Relaxed structures: Ca2NiPdO6

The Pd and Ni atoms of Ca2NiPdO6 were arranged in different patterns on the sites that they share. All patterns used one cell of 20 atoms with 4 of these sites, and the atoms and the lattice relaxed.

Ca2NiPdO6 (R-3), R-3 order with 100% unlike pairs, relaxed in PBEsol (VASP):
{"group": "R-3", "cell": {"a": 5.244, "c": 29.633}, "sites": [["Ca", "6c", 0, 0, 0.1821], ["Ca", "6c", 0, 0, 0.317], ["Ni", "6c", 0, 0, 0.0811], ["O", "18f", 0.0023, 0.6174, 0.7138], ["O", "18f", 0.0289, 0.3037, 0.1186], ["Pd", "6c", 0, 0, 0.4188]]}

Ca2NiPdO6 (R-3), R-3 order with 100% unlike pairs, relaxed in r2SCAN (VASP):
{"group": "R-3", "cell": {"a": 5.257, "c": 29.901}, "sites": [["Ca", "6c", 0, 0, 0.1818], ["Ca", "6c", 0, 0, 0.3172], ["Ni", "6c", 0, 0, 0.0811], ["O", "18f", 0.0033, 0.6166, 0.7138], ["O", "18f", 0.0281, 0.3027, 0.1184], ["Pd", "6c", 0, 0, 0.4187]]}

Ca2NiPdO6 (R-3), R-3 order with 0% unlike pairs, relaxed in HSE06 (VASP):
{"group": "R-3", "cell": {"a": 5.218, "c": 30.109}, "sites": [["Ca", "6c", 0, 0, 0.0701], ["Ca", "6c", 0, 0, 0.435], ["Ni", "6c", 0, 0, 0.1684], ["O", "18f", 0.0132, 0.3961, 0.5336], ["O", "18f", 0.0154, 0.3834, 0.0374], ["Pd", "6c", 0, 0, 0.3313]]}

Ca2NiPdO6 (R-3), R-3 order with 0% unlike pairs, relaxed in PBEsol (VASP):
{"group": "R-3", "cell": {"a": 5.236, "c": 29.762}, "sites": [["Ca", "6c", 0, 0, 0.0703], ["Ca", "6c", 0, 0, 0.4353], ["Ni", "6c", 0, 0, 0.1687], ["O", "18f", 0.0121, 0.3951, 0.5341], ["O", "18f", 0.0152, 0.383, 0.038], ["Pd", "6c", 0, 0, 0.331]]}

Ca2NiPdO6 (R-3), R-3 order with 0% unlike pairs, relaxed in r2SCAN (VASP):
{"group": "R-3", "cell": {"a": 5.247, "c": 30.056}, "sites": [["Ca", "6c", 0, 0, 0.0706], ["Ca", "6c", 0, 0, 0.4349], ["Ni", "6c", 0, 0, 0.1686], ["O", "18f", 0.0119, 0.3956, 0.534], ["O", "18f", 0.0151, 0.3832, 0.038], ["Pd", "6c", 0, 0, 0.3311]]}
